Relaxed surfaces of AcAs (Fm-3m)

Miller indices refer to the conventional cell with roughly a = 6.4 Å. A slab's termination, or an adsorbate's site, needn't be the most stable one. Unless it was free, the lattice is the bulk crystal's, which may come from another functional.

A (111) slab with Ac beyond the crystal's formula (4 Ac and 3 As atoms, net moment 2.1 μB), relaxed in r2SCAN+rVV10:
7
Lattice="4.5376 0 0 -2.2688 3.9297 0 0 0 26.9148" pbc="T T F"
Ac 0 0 8.085
As 2.269 1.31 9.729
Ac 0 2.62 11.67
As 0 0 13.457
Ac 2.269 1.31 15.245
As 0 2.62 17.186
Ac 0 0 18.83

A (111) slab (8 Ac and 8 As atoms), relaxed in r2SCAN+rVV10:
16
Lattice="4.5376 0 0 0 7.8593 0 0 0 30.6197" pbc="T T F"
Ac 0 7.677 8.287
As 2.269 1.188 9.641
As 0 5.333 9.886
Ac 0 2.671 11.521
Ac 2.269 6.503 11.69
As 2.269 3.863 13.413
As 0 0.07 13.498
Ac 2.269 1.315 15.302
Ac 0 5.234 15.317
As 2.269 6.48 17.122
As 0 2.686 17.206
Ac 0 0.046 18.929
Ac 2.269 3.878 19.099
As 2.269 1.217 20.733
As 0 5.361 20.979
Ac 2.269 6.732 22.332

A (111) slab with As4 beyond the crystal's formula (6 Ac and 10 As atoms), relaxed in r2SCAN+rVV10:
16
Lattice="4.5376 0 0 0 7.8593 0 0 0 34.3246" pbc="T T F"
As 0 2.89 10.55
As 2.269 1.655 11.576
As 0 5.002 11.641
Ac 2.269 6.549 13.18
Ac 0 2.672 13.737
As 0 7.76 15.189
As 2.269 4.034 15.425
Ac 2.269 1.242 17.141
Ac 0 5.308 17.184
As 0 2.515 18.899
As 2.269 6.649 19.136
Ac 2.269 3.878 20.588
Ac 0 0 21.145
As 2.269 1.548 22.683
As 0 4.894 22.749
As 2.269 3.659 23.774

A (111) slab (8 Ac and 8 As atoms), relaxed in r2SCAN+rVV10:
16
Lattice="4.5376 0 0 0 7.8593 0 0 0 30.6197" pbc="T T F"
As 0 2.51 8.266
Ac 2.269 3.778 9.695
Ac 0 0.129 9.894
As 2.269 1.28 11.635
As 0 5.281 11.587
Ac 0 2.642 13.467
Ac 2.269 6.525 13.459
As 0 0 15.31
As 2.269 3.93 15.31
Ac 2.269 1.335 17.16
Ac 0 5.217 17.153
As 0 2.578 19.032
As 2.269 6.58 18.984
Ac 0 7.731 20.726
Ac 2.269 4.081 20.924
As 0 5.35 22.354

A (111) slab with Ac4 beyond the crystal's formula (10 Ac and 6 As atoms), relaxed in r2SCAN+rVV10:
16
Lattice="4.5376 0 0 0 7.8593 0 0 0 30.6197" pbc="T T F"
Ac 2.269 3.794 8.056
Ac 0 7.753 8.254
As 2.269 1.334 9.852
Ac 0 2.604 11.719
Ac 2.269 6.546 11.669
As 0 7.837 13.426
As 2.269 3.944 13.47
Ac 2.269 1.304 15.306
Ac 0 5.246 15.314
As 0 2.605 17.15
As 2.269 6.572 17.193
Ac 2.269 3.946 18.901
Ac 0 0.003 18.951
As 0 5.215 20.767
Ac 2.269 6.656 22.365
Ac 0 2.755 22.563

A (111) slab with Ac4 beyond the crystal's formula (10 Ac and 6 As atoms), relaxed in r2SCAN+rVV10:
16
Lattice="4.5376 0 0 0 7.8593 0 0 0 30.6197" pbc="T T F"
Ac 2.269 3.8 8.106
Ac 0 7.839 8.22
As 2.269 1.312 9.86
Ac 0 2.6 11.713
Ac 2.269 6.56 11.69
As 0 7.835 13.43
As 2.269 3.949 13.468
Ac 2.269 1.312 15.31
Ac 0 5.237 15.31
As 0 2.6 17.152
As 2.269 6.573 17.189
Ac 2.269 3.95 18.906
Ac 0 7.849 18.93
As 0 5.237 20.76
Ac 2.269 6.569 22.4
Ac 0 2.749 22.514

A (111) slab with Ac4 beyond the crystal's formula (10 Ac and 6 As atoms, net moment 2.7 μB), relaxed in r2SCAN+rVV10:
16
Lattice="4.5376 0 0 0 7.8593 0 0 0 30.6197" pbc="T T F"
Ac 0 0.202 8.058
Ac 2.269 3.813 8.133
As 2.269 1.304 9.891
Ac 0 2.607 11.709
Ac 2.269 6.564 11.692
As 0 7.829 13.423
As 2.269 3.96 13.478
Ac 2.269 1.316 15.304
Ac 0 5.234 15.316
As 0 2.59 17.141
As 2.269 6.58 17.196
Ac 2.269 3.942 18.91
Ac 0 7.845 18.928
As 0 5.245 20.728
Ac 0 2.736 22.487
Ac 2.269 6.348 22.562

A (111) slab with As2 beyond the crystal's formula (6 Ac and 8 As atoms), relaxed in r2SCAN+rVV10:
14
Lattice="4.5376 0 0 0 7.8593 0 0 0 30.6197" pbc="T T F"
Ac 2.269 3.888 10.109
As 0 1.506 10.421
As 2.269 1.266 11.495
As 0 5.251 11.665
Ac 2.269 6.533 13.439
Ac 0 2.628 13.489
As 0 0 15.31
As 2.269 3.93 15.31
Ac 0 5.231 17.131
Ac 2.269 1.326 17.181
As 0 2.608 18.954
As 2.269 6.594 19.124
As 0 6.353 20.198
Ac 2.269 3.972 20.51

A (111) slab with As2 beyond the crystal's formula (6 Ac and 8 As atoms), relaxed in r2SCAN+rVV10:
14
Lattice="4.5376 0 0 0 7.8593 0 0 0 30.6197" pbc="T T F"
Ac 2.269 3.899 10.109
As 0 1.465 10.318
As 2.269 1.27 11.522
As 0 5.254 11.674
Ac 0 2.633 13.486
Ac 2.269 6.525 13.452
As 0 0 15.31
As 2.269 3.93 15.31
Ac 0 5.227 17.134
Ac 2.269 1.335 17.167
As 0 2.605 18.945
As 2.269 6.589 19.098
As 0 6.394 20.301
Ac 2.269 3.96 20.511
